Relaxed structures: C2/c PrNbO4(110) on Fm-3m Li3Sb(100)

2 cells of PrNbO4(110) on 3 of Li3Sb(100), with [1-10] along [001]; the film is strained by +1.5% and −4.0% in the plane and +1.4% along its normal. The learned potential PET-MAD placed the film on the substrate, for up to three pairs of terminations. DFT then relaxed up to 6 Å on each side of the interface, with the rest of the substrate held and the rest of the film rigid, and the same atoms of each slab alone.

The interface (63 Li, 16 Nb, 64 O, 16 Pr and 21 Sb atoms), relaxed in r2SCAN+rVV10:
180
Lattice="4.6144 4.6144 0 -9.2287 4.6144 0 0 0 56" pbc="T T F"
Li 0.005 2.277 6.664
Li -4.61 6.891 6.664
Li 0.005 6.891 6.664
Sb -2.305 2.324 8.045
Sb 2.309 2.324 8.045
Sb -2.305 6.938 8.045
Li -4.61 4.6 8.352
Li 0.004 4.6 8.352
Li -4.61 9.214 8.352
Li 0.002 2.304 9.738
Li -6.918 4.622 9.7
Li -2.304 4.622 9.7
Li 2.311 4.622 9.7
Li -4.612 6.919 9.738
Li 0.002 6.919 9.738
Li -2.305 2.307 11.32
Sb -4.617 4.614 11.343
Sb -0.002 4.614 11.343
Sb 4.612 4.614 11.343
Li -6.92 6.921 11.32
Li -2.305 6.921 11.32
Li -4.614 2.307 12.929
Li 0 2.307 12.929
Li -6.921 4.614 12.929
Li -2.307 4.614 12.929
Li 2.307 4.614 12.929
Li -4.614 6.921 12.929
Li 0 0 14.56
Sb -2.307 2.307 14.56
Sb 2.307 2.307 14.56
Li -4.614 4.614 14.56
Li 0 4.614 14.56
Sb -2.307 6.921 14.56
Li -4.614 2.307 16.192
Li 0 2.307 16.192
Li -6.921 4.614 16.192
Li -2.307 4.614 16.192
Li 2.307 4.614 16.192
Li -4.614 6.921 16.192
Sb 0 0 17.823
Li -2.307 2.307 17.823
Li 2.307 2.307 17.823
Sb -4.614 4.614 17.823
Sb 0 4.614 17.823
Li -2.307 6.921 17.823
Li -4.614 2.307 19.455
Li 0 2.307 19.455
Li -6.921 4.614 19.455
Li -2.307 4.614 19.455
Li 2.307 4.614 19.455
Li -4.614 6.921 19.455
Li 0 0 21.086
Sb -2.307 2.307 21.086
Sb 2.307 2.307 21.086
Li -4.614 4.614 21.086
Li 0 4.614 21.086
Sb -2.307 6.921 21.086
Li -4.614 2.307 22.718
Li 0 2.307 22.718
Li -6.921 4.614 22.718
Li -2.307 4.614 22.718
Li 2.307 4.614 22.718
Li -4.614 6.921 22.718
Sb 0.036 4.594 24.331
Li -6.896 6.887 24.312
Sb -4.63 9.198 24.28
Li -2.199 2.249 24.362
Sb -4.688 4.67 24.393
Li -2.356 7.004 24.404
Li -4.533 2.336 25.873
Li -2.341 4.61 25.891
Li 0.042 2.174 26.002
Li 2.425 4.574 25.989
Li -7.225 4.652 26.114
Li -4.676 7.045 26.153
Li 0.053 4.649 27.183
Li -4.949 4.586 27.332
Sb -2.2 2.318 27.528
Sb -2.172 6.884 27.559
Sb 2.134 2.282 27.776
Li 3.948 4.611 28.489
Li -2.507 4.617 28.789
Li -3.273 2.263 30.01
Li -5.598 6.88 29.998
O -4.785 8.669 30.334
Pr 0.133 3.398 30.375
Pr -6.86 3.596 30.433
O -2.386 4.029 30.511
O 1.642 5.241 30.949
O -5.239 5.284 30.962
O -4.676 2.732 31.308
O 2.251 2.726 31.365
Nb 3.308 4.658 31.697
Nb -3.584 4.694 31.759
O -0.536 1.747 31.88
O -2.851 6.414 31.898
O -0.444 4.536 32.489
O -7.412 4.601 32.543
Nb 0.319 6.186 32.794
Nb -6.583 6.221 32.862
O -3.158 3.643 33.317
O -5.46 8.248 33.279
O -4.918 5.645 33.64
O 1.987 5.644 33.607
O -0.843 6.915 34.047
O 1.463 2.324 34.094
Pr -0.974 2.784 34.078
Pr -3.273 7.408 34.096
Pr -4.498 4.045 35.434
Pr 2.415 4.069 35.436
O -6.945 4.523 35.477
O -0.033 4.519 35.473
O -0.542 1.19 35.902
O -2.849 5.804 35.902
O -2.299 3.233 36.236
O -4.607 7.848 36.236
Nb -8.12 5.256 36.71
Nb -1.198 5.256 36.71
O 1.897 2.273 37.02
O -0.41 6.887 37.02
O -5.058 5.17 37.517
O 1.864 5.17 37.517
Nb -1.973 2.195 37.823
Nb -4.28 6.809 37.823
O -7.792 4.219 38.299
O -0.87 4.219 38.299
O -0.321 1.649 38.63
O -2.628 6.264 38.63
O -3.137 2.897 39.075
Pr -5.586 3.395 39.105
Pr 1.336 3.395 39.105
O -5.444 7.511 39.075
Pr -9.124 4.658 40.432
Pr -2.202 4.658 40.432
O -4.651 5.16 40.462
O 2.271 5.16 40.462
O 1.762 1.794 40.906
O -0.546 6.408 40.906
O -6.918 3.837 41.24
O 0.004 3.837 41.24
Nb -5.817 5.86 41.714
Nb 1.105 5.86 41.714
O -2.721 2.877 42.023
O -5.029 7.491 42.023
O -0.447 1.159 42.52
O -2.755 5.774 42.52
Nb 0.33 2.798 42.827
Nb -1.977 7.413 42.827
O -5.489 4.823 43.303
O 1.433 4.823 43.303
O 1.982 2.253 43.633
O -0.325 6.867 43.633
O -0.834 3.501 44.079
Pr -3.283 3.999 44.109
Pr 3.639 3.999 44.109
O -3.141 8.115 44.079
O -0.057 1.109 45.536
Pr -6.813 5.269 45.479
Pr 0.109 5.269 45.479
O -2.364 5.723 45.536
O -2.825 2.351 45.882
O -5.132 6.965 45.882
O -4.639 4.421 46.416
O 2.283 4.421 46.416
Nb -1.248 1.771 46.786
Nb -3.555 6.386 46.786
O -0.479 3.481 47.073
O -2.786 8.095 47.073
O -7.224 6.265 47.674
O -0.302 6.265 47.674
Nb -4.272 3.414 48.052
Nb 2.65 3.414 48.052
O -0.818 0.726 48.321
O -3.126 5.34 48.321
O -2.593 2.845 48.718
O -4.901 7.459 48.718
Pr -7.883 4.501 49.002
Pr -0.962 4.501 49.002
O -5.518 3.828 49.32
O 1.403 3.828 49.32

The strained slab of C2/c PrNbO4(110) alone (16 Nb, 64 O and 16 Pr atoms), relaxed in r2SCAN+rVV10:
96
Lattice="4.6144 4.6144 0 -9.2287 4.6144 0 0 0 33.6" pbc="T T F"
O -2.241 4.2 7.284
O -4.548 8.815 7.284
Pr -6.817 3.559 7.663
Pr 0.104 3.559 7.663
O -5.178 5.209 7.944
O 1.743 5.209 7.944
O -4.618 2.701 8.281
O 2.304 2.701 8.281
Nb -3.482 4.616 8.566
Nb 3.439 4.616 8.566
O -0.526 1.758 8.948
O -2.833 6.372 8.948
O -7.318 4.581 9.584
O -0.397 4.581 9.584
Nb -6.512 6.279 9.831
Nb 0.41 6.279 9.831
O -3.112 3.631 10.209
O -5.419 8.246 10.209
O -4.945 5.704 10.747
O 1.976 5.704 10.747
O 1.503 2.342 11.053
Pr -0.949 2.77 11.137
O -0.804 6.957 11.053
Pr -3.256 7.384 11.137
Pr -4.481 4.061 12.461
Pr 2.441 4.061 12.461
O -6.928 4.503 12.523
O -0.006 4.503 12.523
O -0.516 1.183 12.936
O -2.823 5.798 12.936
O -2.274 3.227 13.27
O -4.581 7.841 13.27
Nb -8.095 5.249 13.744
Nb -1.173 5.249 13.744
O 1.922 2.266 14.053
O -0.385 6.88 14.053
O -5.032 5.163 14.55
O 1.889 5.163 14.55
Nb -1.948 2.188 14.857
Nb -4.255 6.802 14.857
O -7.767 4.213 15.333
O -0.845 4.213 15.333
O -0.296 1.643 15.663
O -2.603 6.257 15.663
O -3.111 2.89 16.109
Pr -5.561 3.388 16.139
Pr 1.361 3.388 16.139
O -5.419 7.505 16.109
Pr -9.099 4.652 17.466
Pr -2.177 4.652 17.466
O -4.626 5.153 17.495
O 2.296 5.153 17.495
O 1.787 1.787 17.94
O -0.52 6.401 17.94
O -6.893 3.83 18.273
O 0.029 3.83 18.273
Nb -5.791 5.853 18.747
Nb 1.13 5.853 18.747
O -2.696 2.87 19.057
O -5.003 7.484 19.057
O -0.422 1.153 19.554
O -2.729 5.767 19.554
Nb 0.355 2.791 19.86
Nb -1.952 7.406 19.86
O -5.464 4.816 20.336
O 1.458 4.816 20.336
O 2.008 2.246 20.667
O -0.3 6.861 20.667
O -0.808 3.494 21.113
Pr -3.258 3.992 21.142
Pr 3.664 3.992 21.142
O -3.115 8.108 21.113
Pr -6.787 5.262 22.513
Pr 0.134 5.262 22.513
O -0.032 1.102 22.57
O -2.339 5.716 22.57
O -2.799 2.344 22.916
O -5.107 6.958 22.916
O -4.613 4.414 23.449
O 2.308 4.414 23.449
Nb -1.223 1.765 23.82
Nb -3.53 6.379 23.82
O -0.453 3.474 24.107
O -2.76 8.088 24.107
O -7.199 6.258 24.708
O -0.277 6.258 24.708
Nb -4.247 3.408 25.086
Nb 2.675 3.408 25.086
O -0.793 0.719 25.355
O -3.1 5.334 25.355
O -2.568 2.838 25.752
O -4.875 7.453 25.752
Pr -7.858 4.495 26.036
Pr -0.936 4.495 26.036
O -5.493 3.821 26.354
O 1.429 3.821 26.354
